Relaxed crystal structures

FePdAl2 (Fm-3m), relaxed in r2SCAN:
{"group": "Fm-3m", "cell": {"a": 5.963}, "sites": [["Fe", "4a", 0, 0, 0], ["Pd", "4b", 0.5, 0.5, 0.5], ["Al", "8c", 0.25, 0.25, 0.25]]}

FePdAl2 (Fm-3m), relaxed in LDA:
{"group": "Fm-3m", "cell": {"a": 5.82}, "sites": [["Fe", "4a", 0, 0, 0], ["Pd", "4b", 0.5, 0.5, 0.5], ["Al", "8c", 0.25, 0.25, 0.25]]}

FeRuPd2Al4 (P4/mmm), relaxed in r2SCAN:
{"group": "P4/mmm", "cell": {"a": 4.228, "c": 5.965}, "sites": [["Fe", "1a", 0, 0, 0], ["Ru", "1d", 0.5, 0.5, 0.5], ["Pd", "1c", 0.5, 0.5, 0], ["Pd", "1b", 0, 0, 0.5], ["Al", "4i", 0, 0.5, 0.2453]]}

Sc4CoPd3Sb4 (P-43m), relaxed in r2SCAN:
{"group": "P-43m", "cell": {"a": 6.278}, "sites": [["Co", "1a", 0, 0, 0], ["Pd", "3c", 0, 0.5, 0.5], ["Sc", "4e", 0.2447, 0.2447, 0.2447], ["Sb", "4e", 0.7583, 0.7583, 0.7583]]}

FePd3Al4 (R3), relaxed in r2SCAN:
{"group": "R3", "cell": {"a": 6.858, "c": 8.319}, "sites": [["Fe", "3a", 0, 0, 0.143], ["Pd", "9b", 0.3607, 0.4317, 0.2806], ["Al", "3a", 0, 0, 0.845], ["Al", "9b", 0.9549, 0.2268, 0.376]]}

FePd2Al4 (R-3m), relaxed in r2SCAN:
{"group": "R-3m", "cell": {"a": 4.197, "c": 20.412}, "sites": [["Fe", "3a", 0, 0, 0], ["Al", "6c", 0, 0, 0.1266], ["Pd", "6c", 0, 0, 0.2506], ["Al", "6c", 0, 0, 0.3764]]}

LiFe3Pd4Al8 (Pm-3m), relaxed in r2SCAN:
{"group": "Pm-3m", "cell": {"a": 6}, "sites": [["Li", "1a", 0, 0, 0], ["Fe", "3c", 0, 0.5, 0.5], ["Pd", "1b", 0.5, 0.5, 0.5], ["Pd", "3d", 0.5, 0, 0], ["Al", "8g", 0.2568, 0.2568, 0.2568]]}

Fe3Pd4Al8 (Pm-3m), relaxed in r2SCAN:
{"group": "Pm-3m", "cell": {"a": 5.949}, "sites": [["Fe", "3c", 0, 0.5, 0.5], ["Pd", "1b", 0.5, 0.5, 0.5], ["Pd", "3d", 0.5, 0, 0], ["Al", "8g", 0.2522, 0.2522, 0.2522]]}

Fe2Pd3Al6 (P-3m1), relaxed in r2SCAN:
{"group": "P-3m1", "cell": {"a": 4.205, "c": 10.264}, "sites": [["Fe", "2d", "1/3", "2/3", 0.8291], ["Pd", "1a", 0, 0, 0], ["Pd", "2d", "1/3", "2/3", 0.333], ["Al", "2d", "1/3", "2/3", 0.0822], ["Al", "2c", 0, 0, 0.2528], ["Al", "2d", "1/3", "2/3", 0.5791]]}

Fe3Pd4Al8 (I4/mmm), relaxed in r2SCAN:
{"group": "I4/mmm", "cell": {"a": 5.938, "c": 11.953}, "sites": [["Fe", "2b", 0, 0, 0.5], ["Fe", "4d", 0, 0.5, 0.25], ["Pd", "4c", 0, 0.5, 0], ["Pd", "4e", 0, 0, 0.245], ["Al", "16m", 0.2532, 0.2532, 0.127]]}

LiFe2Pd3Al6 (P-3m1), relaxed in r2SCAN:
{"group": "P-3m1", "cell": {"a": 4.236, "c": 10.419}, "sites": [["Li", "1b", 0, 0, 0.5], ["Fe", "2d", "1/3", "2/3", 0.8325], ["Pd", "1a", 0, 0, 0], ["Pd", "2d", "1/3", "2/3", 0.3385], ["Al", "2d", "1/3", "2/3", 0.0837], ["Al", "2c", 0, 0, 0.2425], ["Al", "2d", "1/3", "2/3", 0.5895]]}

LiFe3Pd4Al8 (R-3m), relaxed in r2SCAN:
{"group": "R-3m", "cell": {"a": 4.233, "c": 41.54}, "sites": [["Li", "3a", 0, 0, 0], ["Fe", "3b", 0, 0, 0.5], ["Fe", "6c", 0, 0, 0.25], ["Pd", "6c", 0, 0, 0.1255], ["Pd", "6c", 0, 0, 0.3739], ["Al", "6c", 0, 0, 0.0647], ["Al", "6c", 0, 0, 0.1875], ["Al", "6c", 0, 0, 0.311], ["Al", "6c", 0, 0, 0.4377]]}

LiFe2Pd3Al6 (P-3m1), relaxed in LDA:
{"group": "P-3m1", "cell": {"a": 4.142, "c": 10.207}, "sites": [["Li", "1b", 0, 0, 0.5], ["Fe", "2d", "1/3", "2/3", 0.836], ["Pd", "1a", 0, 0, 0], ["Pd", "2d", "1/3", "2/3", 0.3337], ["Al", "2d", "1/3", "2/3", 0.0846], ["Al", "2c", 0, 0, 0.2421], ["Al", "2d", "1/3", "2/3", 0.5901]]}

LiFe2Pd3Al6 (C2/m), relaxed in r2SCAN:
{"group": "C2/m", "cell": {"a": 7.343, "b": 12.753, "c": 7.343, "beta": 109.27}, "sites": [["Li", "4g", 0, 0.332, 0], ["Fe", "2a", 0, 0, 0], ["Fe", "2d", 0, 0.5, 0.5], ["Fe", "4h", 0, 0.1665, 0.5], ["Pd", "4i", 0.2594, 0, 0.7497], ["Pd", "8j", 0.2479, 0.3291, 0.7604], ["Al", "4i", 0.1248, 0, 0.3731], ["Al", "4i", 0.3674, 0, 0.1299], ["Al", "8j", 0.1167, 0.1604, 0.8655], ["Al", "8j", 0.1295, 0.3328, 0.3894]]}

LiFe2Pd3Al6 (P4mm), relaxed in r2SCAN:
{"group": "P4mm", "cell": {"a": 4.192, "c": 18.206}, "sites": [["Fe", "1a", 0, 0, 0.074], ["Fe", "1b", 0.5, 0.5, 0.0747], ["Pd", "1a", 0, 0, 0.2389], ["Pd", "1b", 0.5, 0.5, 0.2389], ["Fe", "1a", 0, 0, 0.4029], ["Fe", "1b", 0.5, 0.5, 0.4032], ["Pd", "1a", 0, 0, 0.5694], ["Pd", "1b", 0.5, 0.5, 0.5668], ["Li", "1a", 0, 0, 0.7397], ["Pd", "1b", 0.5, 0.5, 0.739], ["Pd", "1a", 0, 0, 0.9082], ["Li", "1b", 0.5, 0.5, 0.912], ["Al", "2c", 0.5, 0, 0.0014], ["Al", "2c", 0.5, 0, 0.1493], ["Al", "2c", 0.5, 0, 0.3289], ["Al", "2c", 0.5, 0, 0.4767], ["Al", "2c", 0.5, 0, 0.6533], ["Al", "2c", 0.5, 0, 0.8237]]}
